Relaxed structures from a DFT study of these cases:
- atomic C on the Si-terminated NbSi2(10-12) surface; 1.0 C atoms/nm²
- subsurface interstitial C under the Si-terminated NbSi2(10-12) surface; 1.0 C atoms/nm²
- inward diffusion of C at the Si-terminated NbSi2(10-12) surface; 1.0 C atoms/nm²
- outward diffusion of C at the Si-terminated NbSi2(10-12) surface; 1.0 C atoms/nm²
- the transition state for diffusion of C into the Si-terminated NbSi2(10-12) surface; 1.0 C atoms/nm²

They can include metastable forms, forms that only their symmetry keeps from distorting, and reference structures, such as a clean host or a free molecule. Many lattices were held, and may come from another functional. Learned potentials proposed many of the starting structures, and made any amorphous part.

A slab (1 C, 24 Nb and 52 Si atoms), relaxed in rev-vdW-DF2 with the first 24 atoms held:
77
Lattice="9.6135 0 0 0 10.6258 0 0 0 23.9" pbc="T T F"
Si 1.15 6.619 5.537
Si 5.957 6.619 5.537
Si 3.553 10.208 5.5
Si 8.36 10.208 5.5
Si 2.403 2.51 5.987
Si 7.21 2.51 5.987
Si 3.657 5.579 6.362
Si 8.464 5.579 6.362
Nb 1.202 9.098 6.381
Nb 6.008 9.098 6.381
Nb 0 1.47 6.812
Nb 4.807 1.47 6.812
Nb 1.202 4.468 7.243
Nb 6.008 4.468 7.243
Si 3.657 7.987 7.262
Si 8.464 7.987 7.262
Si 2.403 0.43 7.637
Si 7.21 0.43 7.637
Si 3.553 3.358 8.124
Si 8.36 3.358 8.124
Si 1.15 6.947 8.087
Si 5.957 6.947 8.087
Si 0 9.874 8.573
Si 4.807 9.874 8.573
Si 1.251 2.307 8.937
Si 6.057 2.304 8.931
Nb 3.587 5.831 8.982
Nb 8.406 5.838 8.983
Nb 2.392 8.819 9.413
Nb 7.199 8.82 9.405
Nb 3.599 1.196 9.83
Nb 8.412 1.206 9.824
Si 1.239 4.719 9.837
Si 6.065 4.713 9.817
Si 0.003 7.802 10.248
Si 4.79 7.794 10.206
Si 1.142 0.086 10.725
Si 5.945 0.095 10.719
Si 3.538 3.688 10.685
Si 8.363 3.705 10.704
Si 2.38 6.629 11.18
Si 7.212 6.618 11.167
Si 8.468 9.701 11.519
Nb 1.198 2.579 11.572
Nb 6.004 2.59 11.552
Si 3.654 9.694 11.551
Nb 4.823 5.567 11.95
Nb 0.012 5.618 12.023
Si 3.634 1.47 12.431
Si 8.453 1.492 12.419
Nb 5.991 8.568 12.373
Nb 1.21 8.595 12.507
Si 2.397 4.547 12.8
Si 7.205 4.55 12.818
Si 3.639 7.421 13.202
Si 1.099 0.44 13.308
Si 5.919 0.396 13.317
Si 8.367 7.505 13.305
Si 4.799 3.291 13.803
Si 0.001 3.368 13.807
Nb 3.496 9.852 14.12
Nb 8.251 9.981 14.052
Si 5.973 6.41 14.267
Si 1.196 6.562 14.419
Nb 2.396 2.334 14.522
Nb 7.208 2.314 14.503
Nb 3.611 5.256 14.927
C 1.644 8.45 14.9
Nb 8.41 5.336 14.961
Si 5.873 8.804 14.989
Si 4.828 1.28 15.324
Si 0.081 1.134 15.439
Si 3.307 7.67 15.617
Si 1.179 4.405 15.715
Si 5.984 4.366 15.697
Si 8.17 7.86 15.749
Si 0.402 9.404 15.95

A slab (1 C, 24 Nb and 52 Si atoms), relaxed in rev-vdW-DF2 with the first 24 atoms held:
77
Lattice="9.6135 0 0 0 10.6258 0 0 0 23.9" pbc="T T F"
Si 1.15 6.619 5.537
Si 5.957 6.619 5.537
Si 3.553 10.208 5.5
Si 8.36 10.208 5.5
Si 2.403 2.51 5.987
Si 7.21 2.51 5.987
Si 3.657 5.579 6.362
Si 8.464 5.579 6.362
Nb 1.202 9.098 6.381
Nb 6.008 9.098 6.381
Nb 0 1.47 6.812
Nb 4.807 1.47 6.812
Nb 1.202 4.468 7.243
Nb 6.008 4.468 7.243
Si 3.657 7.987 7.262
Si 8.464 7.987 7.262
Si 2.403 0.43 7.637
Si 7.21 0.43 7.637
Si 3.553 3.358 8.124
Si 8.36 3.358 8.124
Si 1.15 6.947 8.087
Si 5.957 6.947 8.087
Si 0 9.874 8.573
Si 4.807 9.874 8.573
Si 1.254 2.306 8.933
Si 6.057 2.303 8.93
Nb 3.593 5.835 8.975
Nb 8.404 5.833 8.973
Nb 2.39 8.823 9.415
Nb 7.199 8.825 9.414
Nb 3.599 1.199 9.835
Nb 8.406 1.197 9.831
Si 1.247 4.719 9.824
Si 6.058 4.715 9.824
Si 4.791 7.801 10.218
Si 9.607 7.803 10.229
Si 1.135 0.091 10.73
Si 5.946 0.098 10.733
Si 3.556 3.692 10.688
Si 8.363 3.691 10.686
Si 2.392 6.628 11.158
Si 7.196 6.617 11.152
Nb 6.007 2.584 11.548
Nb 1.207 2.582 11.561
Si 3.639 9.69 11.562
Si 8.455 9.705 11.56
Nb 0.001 5.594 11.976
Nb 4.811 5.598 11.969
Si 3.646 1.496 12.427
Si 8.463 1.485 12.427
Nb 1.181 8.574 12.424
Nb 5.987 8.559 12.402
Si 2.397 4.554 12.804
Si 7.205 4.56 12.794
Si 8.365 7.474 13.242
Si 1.15 0.404 13.326
Si 3.544 7.441 13.302
Si 5.985 0.367 13.36
Si 0.008 3.337 13.799
Si 4.815 3.334 13.789
Nb 8.364 9.932 14.147
Si 6.026 6.425 14.228
Nb 3.527 9.899 14.215
Si 1.212 6.437 14.269
Nb 2.409 2.343 14.51
Nb 7.215 2.348 14.498
Nb 3.62 5.3 14.937
Nb 8.421 5.291 14.939
Si 0.921 8.826 15.105
Si 5.888 8.789 15.062
Si 0.033 1.344 15.311
Si 4.874 1.336 15.309
Si 1.18 4.393 15.711
Si 5.991 4.401 15.705
Si 8.125 7.731 15.668
Si 3.713 7.715 15.911
C 2.523 9.097 15.887

A slab (1 C, 24 Nb and 52 Si atoms), relaxed in rev-vdW-DF2 with the first 24 atoms held:
77
Lattice="9.6135 0 0 0 10.6258 0 0 0 23.9" pbc="T T F"
Si 1.15 6.619 5.537
Si 5.957 6.619 5.537
Si 3.553 10.208 5.5
Si 8.36 10.208 5.5
Si 2.403 2.51 5.987
Si 7.21 2.51 5.987
Si 3.657 5.579 6.362
Si 8.464 5.579 6.362
Nb 1.202 9.098 6.381
Nb 6.008 9.098 6.381
Nb 0 1.47 6.812
Nb 4.807 1.47 6.812
Nb 1.202 4.468 7.243
Nb 6.008 4.468 7.243
Si 3.657 7.987 7.262
Si 8.464 7.987 7.262
Si 2.403 0.43 7.637
Si 7.21 0.43 7.637
Si 3.553 3.358 8.124
Si 8.36 3.358 8.124
Si 1.15 6.947 8.087
Si 5.957 6.947 8.087
Si 0 9.874 8.573
Si 4.807 9.874 8.573
Si 1.255 2.308 8.927
Si 6.055 2.298 8.937
Nb 3.591 5.834 8.978
Nb 8.406 5.836 8.977
Nb 2.389 8.825 9.42
Nb 7.2 8.824 9.421
Nb 3.599 1.197 9.833
Nb 8.407 1.194 9.843
Si 1.248 4.721 9.821
Si 6.052 4.705 9.816
Si 4.787 7.802 10.205
Si 0.003 7.813 10.251
Si 1.149 0.094 10.698
Si 5.945 0.104 10.735
Si 3.55 3.682 10.673
Si 8.351 3.69 10.685
Si 7.166 6.607 11.129
Si 2.365 6.642 11.153
Nb 1.192 2.592 11.559
Nb 6.008 2.591 11.568
Si 3.658 9.7 11.562
Si 8.452 9.717 11.569
Nb 4.785 5.6 11.935
Nb 0 5.59 11.969
Si 3.684 1.485 12.436
Si 8.463 1.5 12.444
Nb 5.978 8.557 12.389
Nb 1.194 8.597 12.518
Si 2.421 4.525 12.788
Si 7.2 4.563 12.814
Si 8.364 7.49 13.136
Si 1.161 0.487 13.205
Si 3.517 7.463 13.298
Si 6.021 0.362 13.367
Si 4.811 3.329 13.817
Si 9.597 3.392 13.787
Nb 3.609 9.937 14.145
Si 1.28 6.391 14.181
Si 5.893 6.4 14.179
Nb 8.404 9.833 14.179
Nb 2.395 2.329 14.525
Nb 7.226 2.34 14.529
Nb 8.398 5.469 14.942
Nb 3.609 5.286 14.952
C 7.997 7.681 15.073
Si 6.208 8.695 15.056
Si 0.027 1.332 15.345
Si 4.877 1.346 15.318
Si 1.289 9.728 15.26
Si 1.167 4.383 15.692
Si 6.014 4.409 15.703
Si 4.013 7.747 15.683
Si 0.088 7.717 15.891
